Relaxed structures from a DFT study of an O vacancy near the interface of amorphous HfO2 on amorphous In3GaZn2O8

They can include metastable forms and reference structures, such as a clean host or a free molecule. Learned potentials proposed many of the starting structures, and made any amorphous part.

A periodic cell (Ga10Hf40In30O159Zn20), relaxed in r2SCAN:
259
Lattice="11 0 0 0 11 0 0 0 26.6804" pbc="T T T"
O 4.35 5.744 0.337
In 1.725 9.258 0.265
O 5.06 0.025 0.516
Ga 0.849 4.091 0.749
O 3.472 8.262 0.73
In 9.633 1.847 0.947
O 10.522 5.405 0.929
Zn 5.053 1.889 1.08
O 0.398 7.803 1.139
O 7.01 5.309 1.432
Zn 6.906 7.397 1.424
O 7.422 9.656 1.475
O 8.853 7.343 1.582
In 9.614 9.386 1.798
O 0.581 2.624 1.916
In 4.867 9.51 1.947
O 0.7 10.229 1.906
In 1.884 0.971 1.981
O 1.945 5.052 2.003
In 3.662 6.509 2.119
Zn 7.223 0.44 2.233
O 3.565 2.187 2.42
Zn 5.913 4.128 2.439
In 8.883 5.281 2.355
Ga 0.733 6.461 2.408
O 9.239 0.411 2.463
O 6.425 2.288 2.495
O 9.147 3.215 2.771
O 5.391 7.616 2.766
O 3.135 10.427 2.922
Zn 3.029 3.81 3.339
O 2.116 7.346 3.296
O 4.607 5.026 3.476
O 5.795 10.724 3.51
O 10.514 5.932 3.681
In 1.542 9.259 3.682
Zn 4.259 0.873 3.809
O 10.264 9.095 3.904
Zn 7.735 2.466 3.956
In 10.997 3.422 3.985
O 0.697 1.315 4.25
O 7.898 5.636 4.261
In 9.954 0.154 4.487
In 5.787 6.581 4.665
In 9.256 7.383 4.713
O 1.852 3.977 4.837
O 8.011 0.716 4.911
O 7.298 8.102 4.885
In 6.65 9.959 5.282
O 3.519 1.401 5.456
O 7.053 3.126 5.674
O 9.801 3.703 5.652
O 3.849 6.925 5.656
O 1.868 9.323 5.731
Ga 8.087 4.679 5.889
In 1.556 1.201 6.203
In 2.605 5.31 6.259
O 4.753 9.753 6.286
O 6.32 5.529 6.392
O 10.669 0.063 6.486
Ga 3.381 8.497 6.484
O 9.913 7.931 6.616
Ga 4.274 0.456 6.865
In 7.627 1.439 6.916
Zn 5.493 3.614 6.886
Zn 0.332 9.195 6.92
O 7.473 10.368 7.167
O 5.578 1.603 7.413
O 3.828 4.282 7.536
O 8.836 5.351 7.486
O 1.002 5.615 7.534
In 10.593 4.002 7.646
O 2.748 0.349 7.856
O 0.859 2.284 7.9
Ga 9.086 7.101 7.996
O 9.069 2.325 8.054
Zn 6.313 6.074 8.204
O 2.907 8.107 8.222
In 10.323 0.605 8.523
O 7.46 7.595 8.742
O 6.34 4.069 8.82
O 0.585 9.81 8.778
Zn 1.579 6.747 9.002
In 7.017 9.726 9.062
Zn 2.14 1.933 9.339
Zn 5.429 1.323 9.424
O 10.175 7.12 9.53
In 2.747 9.82 9.465
In 4.327 4.444 9.606
O 4.943 10.402 9.555
O 7.302 1.115 9.693
In 8.019 3.287 9.732
O 9.096 9.965 9.687
O 10.081 4.148 9.758
O 3.991 2.429 9.897
O 5.286 6.41 9.892
Ga 10.674 8.914 10.155
O 2.672 5.628 10.266
O 10.438 1.143 10.501
O 1.38 7.994 10.623
O 2.313 0.436 10.707
Ga 9.818 5.728 10.724
In 7.01 7.088 11.02
O 8.047 5.256 11.149
O 6.651 9.178 11.121
O 1.66 2.934 11.171
In 3.767 7.178 11.181
In 8.548 0.485 11.26
In 10.623 2.948 11.611
O 3.548 9.157 11.563
Ga 5.135 10.147 11.569
O 8.501 2.657 11.737
Zn 0.792 0.308 11.845
In 3.538 1.893 11.945
O 10.773 9.594 11.978
O 4.067 4.057 12.102
In 2.034 4.745 12.124
O 10.867 5.175 12.142
O 5.422 0.9 12.236
O 5.421 6.766 12.595
In 1.279 8.284 12.765
In 8.909 8.479 12.755
Zn 8.033 4.152 12.891
O 10.795 1.408 13.127
O 2.591 6.579 13.148
O 8.124 10.709 13.09
Ga 4.985 5.093 13.282
O 2.55 0.938 13.546
O 10.638 7.385 13.737
O 5.181 9.837 13.658
O 6.395 4.084 13.817
O 1.174 3.855 13.929
Zn 5.869 8.041 14.048
Hf 6.352 0.391 14.231
Zn 3.347 10.327 14.319
O 9.169 4.557 14.4
Hf 10.945 5.525 14.368
O 7.721 7.996 14.367
Zn 9.689 0.502 14.532
O 2.184 8.735 14.649
Hf 1.094 1.946 14.719
O 4.291 5.289 15.003
O 5.196 1.915 15.105
Hf 3.107 6.985 15.348
O 8.036 0.477 15.434
O 0.417 10.897 15.375
O 10.367 2.393 15.644
Zn 8.308 6.755 15.618
O 4.847 7.971 15.706
Hf 5.795 3.896 15.793
O 1.464 5.883 15.806
O 2.415 2.335 16.215
O 9.987 5.931 16.243
O 5.804 10.725 16.172
O 3.068 10.694 16.274
O 7.443 2.823 16.435
Hf 9.231 3.84 16.428
O 6.933 5.457 16.386
Hf 1.324 9.715 16.678
Hf 4.311 1.173 16.835
O 7.615 7.904 17.15
Hf 5.805 8.921 17.217
Hf 7.785 0.928 17.344
O 4.585 3.408 17.341
O 2.448 7.81 17.267
O 10.765 8.267 17.392
O 0.14 4.102 17.579
Hf 0.63 6.396 17.64
O 9.473 10.681 17.688
Hf 2.034 3.31 17.894
O 8.634 4.66 18.221
O 5.918 1.271 18.307
O 9.246 2.089 18.252
Hf 7.083 6.016 18.358
O 5.274 7.381 18.444
Hf 9.028 8.809 18.373
O 4.477 9.904 18.528
O 7.214 10.039 18.536
O 1.274 10.66 18.479
O 3.347 1.857 18.669
O 2.178 5.183 18.712
O 0.894 2.142 19.125
Hf 10.482 0.57 19.236
O 5.965 4.797 19.329
Hf 5.218 2.989 19.433
Hf 10.06 3.685 19.43
Hf 3.6 8.154 19.383
O 10.684 5.873 19.507
O 8.341 7.18 19.532
O 1.492 7.73 19.762
O 10 9.486 20.031
Hf 5.895 10.71 20.042
Hf 2.491 0.672 20.096
O 6.815 2.419 20.495
Hf 1.532 5.782 20.637
O 4.507 1.044 20.731
O 9.819 1.949 20.712
O 8.719 4.496 20.739
O 3.625 6.577 20.663
O 2.716 9.717 20.754
O 5.079 9.04 20.913
O 0.629 0.189 21.014
O 0.486 3.997 21.046
O 4.281 3.689 21.138
Hf 9.302 6.342 21.155
Hf 0.703 9.076 21.205
O 7.319 10.659 21.403
O 2.294 1.928 21.722
O 0.107 6.981 21.894
Hf 7.486 3.466 21.979
Hf 0.31 2.149 22.084
O 8.039 7.615 22.11
Hf 4.402 5.491 22.214
O 6.417 5.196 22.382
O 2.262 5.633 22.54
Hf 4.146 2.151 22.649
Hf 3.907 9.136 22.597
Hf 8.211 9.529 22.673
O 1.966 8.563 22.837
O 10.227 9.402 22.814
O 4.196 0.034 23.119
O 8.864 5.373 23.095
O 6.188 2.357 23.255
O 8.896 2.611 23.277
O 4.805 7.367 23.28
O 4.039 4.055 23.626
O 0.607 0.676 23.732
O 0.438 3.254 23.818
Hf 7.263 6.586 23.804
Hf 1.354 6.861 23.826
O 7.273 8.65 24.274
O 8.617 10.923 24.266
Hf 9.729 4.205 24.542
O 3.215 1.84 24.561
Hf 7.523 1.71 24.682
Hf 10.513 10.252 24.699
O 6.136 0.19 24.927
O 10.935 5.907 24.915
O 3.747 9.202 24.866
O 5.76 5.791 25.005
O 2.808 6.301 25.059
O 0.587 8.503 25.25
Hf 4.129 0.124 25.262
Hf 1.178 1.901 25.271
O 8.057 3.508 25.502
O 8.404 6.272 25.504
Hf 3.872 4.317 25.596
Hf 4.488 7.382 25.593
Hf 7.289 9.892 26.076
O 10.845 0.579 26.207
O 10.611 3.139 26.204
O 9.294 9.152 26.222
O 5.309 3.15 26.347
O 2.182 3.512 26.29
Zn 6.776 4.694 26.307
Hf 10.035 7.115 26.357
O 2.385 0.316 26.511
O 6.036 8.3 26.567
O 7.927 0.967 26.653

A periodic cell (Ga10Hf40In30O159Zn20, charge +2), relaxed in r2SCAN:
259
Lattice="11 0 0 0 11 0 0 0 26.6804" pbc="T T T"
O 4.38 5.763 0.343
In 1.746 9.271 0.252
O 5.06 0.058 0.539
Ga 0.877 4.102 0.76
O 3.49 8.286 0.76
In 9.662 1.857 0.945
O 10.561 5.422 0.951
Zn 5.055 1.919 1.087
O 0.452 7.809 1.176
O 7.032 5.34 1.445
Zn 6.94 7.425 1.408
O 7.435 9.66 1.481
O 8.889 7.362 1.61
In 9.63 9.411 1.801
O 0.624 2.642 1.947
O 0.721 10.252 1.906
In 1.928 0.985 1.959
O 1.986 5.074 2.012
In 4.886 9.541 1.959
In 3.686 6.539 2.113
Zn 7.227 0.469 2.167
Zn 5.92 4.148 2.418
In 8.917 5.292 2.35
Ga 0.776 6.47 2.444
O 9.254 0.434 2.473
O 3.592 2.206 2.456
O 6.445 2.316 2.484
O 9.187 3.233 2.772
O 5.417 7.642 2.776
O 3.155 10.455 2.966
Zn 3.045 3.84 3.327
O 2.167 7.331 3.397
O 4.636 5.056 3.507
O 5.814 10.763 3.519
O 10.548 5.935 3.706
In 1.552 9.267 3.654
Zn 4.265 0.897 3.856
Zn 7.778 2.446 3.91
O 10.293 9.117 3.92
In 0.036 3.431 3.998
O 0.74 1.338 4.304
O 7.941 5.654 4.269
In 9.989 0.181 4.485
In 5.885 6.575 4.596
In 9.296 7.401 4.71
O 8.041 0.726 4.92
O 1.897 4.042 4.852
O 7.331 8.114 4.935
In 6.67 9.98 5.27
O 3.588 1.516 5.529
O 7.048 3.127 5.619
O 9.815 3.678 5.654
O 1.846 9.404 5.725
Ga 8.113 4.668 5.877
O 4.047 6.983 5.969
In 1.591 1.134 6.24
In 2.62 5.357 6.263
O 4.763 9.848 6.312
O 6.324 5.493 6.364
O 10.654 0.072 6.513
Ga 3.357 8.635 6.497
Zn 5.399 3.607 6.6
O 9.886 7.908 6.654
Ga 4.357 0.562 6.925
In 7.642 1.463 6.887
Zn 0.291 9.196 6.932
O 7.421 10.423 7.189
O 5.623 1.763 7.513
O 8.843 5.297 7.48
O 4.019 4.492 7.562
O 1.033 5.594 7.557
In 10.593 4.007 7.655
Zn 5.411 6.482 7.71
O 2.83 0.349 7.906
O 0.86 2.277 7.917
Ga 8.935 7.055 7.958
O 9.054 2.371 8.051
O 2.785 8.181 8.197
In 10.302 0.644 8.54
O 7.257 7.544 8.57
O 0.581 9.867 8.789
Zn 1.608 6.734 8.998
In 7.093 9.623 9.065
Zn 2.078 1.945 9.401
Zn 5.454 1.277 9.544
O 4.842 6.665 9.547
O 10.021 7.219 9.524
In 2.792 9.83 9.496
O 5.154 10.323 9.636
In 8.04 3.285 9.732
In 4.333 4.431 9.693
O 9.062 10.043 9.685
O 7.326 1.259 9.775
O 9.985 4.251 9.795
O 3.971 2.391 9.873
O 6.463 4.575 9.867
Ga 10.635 8.944 10.08
O 2.572 5.519 10.292
O 10.38 1.232 10.523
In 6.675 6.68 10.564
O 2.232 0.389 10.725
Ga 9.914 5.823 10.75
O 1.329 7.97 10.668
O 1.609 2.856 11.208
In 3.528 7.169 11.2
O 6.853 8.803 11.226
In 8.539 0.638 11.34
O 3.629 9.162 11.474
Ga 5.313 9.965 11.608
O 8.354 6.17 11.692
Zn 0.688 0.292 11.828
O 8.506 2.901 11.798
In 10.607 2.992 11.774
In 3.535 1.773 11.94
O 10.523 9.488 11.916
O 4.033 3.93 12.107
O 10.939 5.206 12.14
O 5.436 0.796 12.191
In 2.042 4.646 12.181
O 5.279 6.627 12.394
In 8.668 8.575 12.731
In 1.069 8.242 12.815
Zn 8.033 4.479 12.887
O 7.963 10.649 13.006
O 10.701 1.296 13.154
Ga 4.955 5.005 13.242
O 2.446 6.545 13.159
O 2.527 0.876 13.545
O 5.18 9.745 13.625
O 10.389 7.371 13.674
O 6.423 4.116 13.792
O 1.062 3.76 13.906
Zn 5.723 7.874 13.931
Hf 6.296 0.356 14.239
O 7.573 7.744 14.184
Zn 3.328 10.253 14.307
O 9.228 4.466 14.403
Hf 10.912 5.531 14.351
O 2.121 8.7 14.585
Zn 9.705 0.539 14.737
Hf 1.1 1.862 14.742
O 4.255 5.26 14.948
O 5.167 1.905 15.065
Hf 3.055 6.952 15.319
O 7.989 0.372 15.421
O 0.433 10.848 15.387
Zn 8.281 6.754 15.6
O 10.359 2.3 15.686
O 4.805 7.932 15.653
Hf 5.797 3.88 15.772
O 1.423 5.832 15.769
O 5.728 10.698 16.135
O 2.408 2.33 16.2
O 9.958 5.934 16.222
O 3.046 10.669 16.253
O 7.446 2.781 16.385
Hf 9.234 3.809 16.43
O 6.918 5.438 16.371
Hf 1.323 9.681 16.732
Hf 4.285 1.165 16.821
O 7.606 7.92 17.083
O 2.38 7.784 17.188
Hf 5.771 8.892 17.177
Hf 7.773 0.916 17.347
O 4.6 3.389 17.316
O 10.739 8.255 17.395
O 0.118 4.089 17.559
Hf 0.602 6.38 17.622
O 9.466 10.683 17.683
Hf 2.012 3.304 17.891
O 8.623 4.647 18.202
O 5.908 1.255 18.286
O 9.214 2.083 18.261
Hf 7.071 6.002 18.345
O 5.269 7.367 18.419
Hf 9.005 8.806 18.368
O 4.468 9.883 18.511
O 7.189 10.027 18.496
O 1.265 10.652 18.496
O 3.335 1.853 18.655
O 2.162 5.172 18.689
O 0.875 2.141 19.118
Hf 10.465 0.568 19.25
O 5.965 4.784 19.318
Hf 5.217 2.977 19.429
Hf 10.048 3.685 19.433
Hf 3.643 8.152 19.448
O 10.685 5.881 19.49
O 8.324 7.177 19.506
O 1.534 7.739 19.765
O 9.997 9.479 20.022
Hf 5.882 10.695 20.022
Hf 2.484 0.68 20.105
O 6.817 2.405 20.481
Hf 1.54 5.783 20.631
O 4.505 1.034 20.718
O 9.808 1.959 20.717
O 8.712 4.51 20.734
O 3.645 6.53 20.652
O 2.716 9.736 20.778
O 5.059 9.014 20.904
O 0.618 0.197 21.018
O 0.484 4.001 21.036
O 4.306 3.68 21.147
Hf 9.305 6.354 21.145
Hf 0.706 9.079 21.206
O 7.309 10.63 21.375
O 2.296 1.936 21.725
O 0.118 6.987 21.876
Hf 7.489 3.453 21.967
Hf 0.309 2.158 22.088
O 8.043 7.623 22.1
Hf 4.421 5.486 22.228
O 6.439 5.194 22.392
O 2.271 5.633 22.536
Hf 3.899 9.15 22.621
Hf 4.155 2.151 22.653
Hf 8.218 9.535 22.669
O 1.965 8.569 22.848
O 10.233 9.406 22.814
O 4.222 0.042 23.129
O 8.903 5.396 23.096
O 6.201 2.352 23.258
O 8.902 2.624 23.28
O 4.793 7.379 23.285
O 4.052 4.054 23.636
O 0.619 0.683 23.733
O 0.447 3.262 23.823
Hf 7.302 6.586 23.809
Hf 1.372 6.855 23.827
O 7.299 8.649 24.277
O 8.627 10.928 24.271
Hf 9.743 4.22 24.549
O 3.228 1.844 24.567
Hf 7.536 1.722 24.691
Hf 10.527 10.259 24.696
O 6.154 0.194 24.945
O 10.964 5.909 24.933
O 3.743 9.216 24.884
O 5.787 5.812 25.004
O 2.827 6.305 25.067
Hf 4.148 0.139 25.274
Hf 1.193 1.913 25.268
O 0.599 8.504 25.263
O 8.077 3.516 25.516
O 8.442 6.279 25.519
Hf 3.886 4.332 25.603
Hf 4.509 7.393 25.588
Hf 7.319 9.892 26.068
O 10.861 0.591 26.206
O 10.638 3.156 26.22
O 9.321 9.161 26.239
O 2.21 3.511 26.309
Zn 6.801 4.716 26.314
O 5.33 3.177 26.36
Hf 10.077 7.123 26.375
O 2.402 0.331 26.524
O 6.048 8.321 26.567
O 7.944 0.971 26.672

A periodic cell (Ga10Hf40In30O159Zn20, charge +2), relaxed in r2SCAN:
259
Lattice="11 0 0 0 11 0 0 0 26.6804" pbc="T T T"
O 4.374 5.746 0.335
In 1.736 9.251 0.265
O 5.051 0.037 0.522
O 3.493 8.273 0.74
Ga 0.858 4.086 0.752
O 10.536 5.406 0.941
In 9.653 1.843 0.962
Zn 5.086 1.899 1.075
O 0.437 7.794 1.159
Zn 6.932 7.424 1.417
O 7.027 5.329 1.451
O 7.418 9.674 1.482
O 8.879 7.363 1.603
In 9.623 9.404 1.812
In 1.918 0.967 1.923
O 0.601 2.617 1.932
O 0.712 10.232 1.919
O 1.97 5.056 1.998
In 4.882 9.532 1.962
In 3.686 6.522 2.109
Zn 7.234 0.455 2.261
O 3.58 2.194 2.411
Zn 5.911 4.144 2.434
In 8.905 5.295 2.367
Ga 0.774 6.462 2.427
O 9.243 0.415 2.486
O 6.438 2.311 2.514
O 9.166 3.236 2.82
O 5.41 7.631 2.766
O 3.132 10.434 2.952
Zn 3.039 3.816 3.317
O 2.165 7.328 3.361
O 4.62 5.054 3.501
O 5.792 10.753 3.535
O 10.548 5.944 3.693
In 1.55 9.252 3.7
Zn 4.249 0.898 3.816
O 10.296 9.116 3.949
Zn 7.729 2.502 3.99
In 0 3.47 4.014
O 0.606 1.385 4.345
O 7.952 5.659 4.3
In 9.928 0.16 4.534
In 5.888 6.588 4.611
In 9.289 7.401 4.723
O 1.888 4.024 4.84
O 8.014 0.774 4.949
O 7.337 8.158 4.851
In 6.655 9.998 5.305
O 3.443 1.427 5.441
O 7.115 3.167 5.74
O 9.86 3.85 5.718
O 1.798 9.205 5.787
O 4.063 6.97 5.933
Ga 8.123 4.722 5.965
In 1.499 1.213 6.238
In 2.663 5.346 6.219
O 4.738 9.807 6.323
O 6.385 5.589 6.398
Ga 3.363 8.57 6.54
O 10.658 0.011 6.579
O 9.819 7.835 6.712
Ga 4.242 0.523 6.835
In 7.639 1.486 6.995
Zn 5.604 3.697 6.988
Zn 0.245 9.121 6.99
O 7.498 10.419 7.159
O 5.55 1.642 7.373
O 1.077 5.671 7.514
O 4.017 4.618 7.594
In 10.665 4.077 7.664
O 8.753 5.285 7.691
O 2.709 0.335 7.824
Zn 5.467 6.556 7.784
O 0.853 2.314 7.934
Ga 8.697 7.12 7.962
O 9.094 2.382 8.151
O 3 8.113 8.325
O 7.021 7.754 8.407
In 10.278 0.589 8.582
O 0.573 9.655 8.901
O 6.287 3.705 8.995
Zn 1.696 6.725 8.993
In 6.934 9.828 9.055
Zn 5.503 1.527 9.405
Zn 2.042 1.953 9.407
In 2.752 9.915 9.422
O 7.247 0.918 9.634
In 8.189 3.69 9.655
In 4.386 4.394 9.686
O 9.048 10.055 9.722
O 4.861 10.455 9.672
O 10.284 4.352 9.784
O 5.312 6.337 9.773
O 9.261 7.351 9.777
O 3.898 2.398 9.852
Ga 10.437 8.873 10.182
O 2.753 5.681 10.294
O 10.443 1.167 10.552
O 0.614 7.332 10.643
In 7.093 7.045 10.694
O 2.256 0.435 10.755
Ga 10.144 5.958 10.767
O 6.57 8.997 11.08
O 1.667 2.938 11.243
In 3.991 7.124 11.202
In 8.471 0.609 11.253
O 8.268 5.463 11.282
O 3.266 9.004 11.457
Ga 5.097 10.09 11.549
O 8.495 2.782 11.598
In 10.617 2.995 11.618
Zn 0.725 0.313 11.887
In 3.559 1.859 11.908
O 4.135 4.037 12.047
O 10.818 9.538 11.997
In 2.092 4.772 12.098
O 5.428 0.868 12.236
O 10.921 5.108 12.25
O 5.6 6.675 12.522
In 1.39 8.206 12.625
Zn 8.109 4.242 12.884
O 2.712 6.568 13.108
O 8.11 10.789 13.096
O 10.823 1.467 13.212
Ga 5.081 5.038 13.252
O 5.134 9.749 13.497
O 2.595 0.954 13.565
O 10.75 7.387 13.722
O 6.479 4.028 13.804
In 9.506 9.153 13.774
Zn 6.036 8.038 13.921
O 1.346 3.95 13.98
O 7.925 7.878 14.114
Hf 6.284 0.371 14.21
Zn 3.356 10.281 14.335
O 9.308 4.37 14.411
Hf 10.979 5.54 14.392
Hf 1.269 2.13 14.628
O 2.228 8.693 14.571
Zn 9.692 0.797 14.783
O 4.322 5.229 14.943
O 5.204 1.907 15.094
O 10.819 10.145 15.164
Hf 3.156 6.962 15.285
O 7.937 0.395 15.489
Zn 8.262 6.724 15.587
O 4.936 7.898 15.574
O 10.575 2.259 15.755
Hf 5.82 3.865 15.778
O 1.491 5.898 15.806
O 5.534 10.608 15.996
O 2.49 2.442 16.198
O 9.977 5.913 16.21
O 2.774 10.827 16.17
O 6.925 5.454 16.349
O 7.509 2.805 16.393
Hf 9.308 3.792 16.456
Hf 1.207 9.583 16.63
Hf 4.23 1.152 16.796
O 7.61 7.917 17.062
O 2.395 7.878 17.186
Hf 5.767 8.89 17.159
O 4.642 3.384 17.339
Hf 7.783 0.962 17.394
O 10.701 8.206 17.433
O 0.157 4.114 17.577
Hf 0.624 6.376 17.656
O 9.43 10.687 17.715
Hf 2.039 3.32 17.917
O 5.894 1.232 18.235
O 9.277 2.115 18.22
O 8.642 4.658 18.182
Hf 7.069 5.995 18.332
O 5.233 7.36 18.371
Hf 8.976 8.8 18.383
O 4.422 9.9 18.448
O 1.192 10.618 18.405
O 7.151 10.015 18.46
O 3.338 1.833 18.632
O 2.188 5.19 18.703
O 0.902 2.126 19.117
Hf 10.484 0.555 19.23
O 5.981 4.777 19.323
Hf 5.224 2.963 19.414
Hf 3.591 8.154 19.385
Hf 10.064 3.691 19.453
O 10.677 5.859 19.506
O 8.301 7.167 19.503
O 1.495 7.713 19.725
O 9.976 9.46 20.032
Hf 5.864 10.678 20.004
Hf 2.479 0.662 20.076
O 6.839 2.381 20.433
O 4.501 1.03 20.691
O 9.819 1.955 20.703
O 8.709 4.502 20.727
Hf 1.536 5.784 20.65
O 3.625 6.563 20.653
O 2.694 9.711 20.726
O 5.04 9.013 20.852
O 0.62 0.175 20.994
O 0.504 3.988 21.032
O 4.305 3.672 21.125
Hf 9.291 6.351 21.155
Hf 0.69 9.063 21.196
O 7.299 10.614 21.346
O 2.295 1.909 21.7
Hf 7.474 3.437 21.946
O 0.113 6.979 21.873
Hf 0.313 2.138 22.083
O 8.028 7.626 22.089
Hf 4.419 5.482 22.21
O 6.436 5.181 22.379
O 2.271 5.633 22.542
Hf 4.147 2.138 22.641
Hf 3.901 9.123 22.591
Hf 8.213 9.538 22.66
O 1.966 8.559 22.824
O 10.229 9.398 22.809
O 4.212 0.021 23.099
O 8.899 5.407 23.085
O 6.192 2.332 23.221
O 8.887 2.627 23.26
O 4.816 7.367 23.257
O 4.051 4.045 23.619
O 0.606 0.676 23.72
O 0.436 3.252 23.808
Hf 7.284 6.59 23.802
Hf 1.368 6.859 23.838
O 7.295 8.655 24.267
O 8.623 10.934 24.255
O 3.218 1.826 24.547
Hf 9.732 4.218 24.538
Hf 7.527 1.722 24.681
Hf 10.515 10.252 24.698
O 6.143 0.197 24.933
O 10.955 5.904 24.928
O 3.753 9.195 24.853
O 5.777 5.802 24.996
O 2.827 6.303 25.06
Hf 4.138 0.118 25.255
Hf 1.179 1.907 25.259
O 0.594 8.499 25.254
O 8.056 3.526 25.486
O 8.426 6.277 25.507
Hf 3.882 4.32 25.593
Hf 4.51 7.386 25.593
Hf 7.307 9.903 26.076
O 10.858 0.582 26.203
O 10.616 3.143 26.206
O 9.309 9.161 26.236
O 5.327 3.161 26.341
O 2.194 3.506 26.289
Zn 6.792 4.716 26.317
Hf 10.057 7.116 26.371
O 2.393 0.306 26.503
O 6.057 8.308 26.557
O 7.945 0.981 26.651
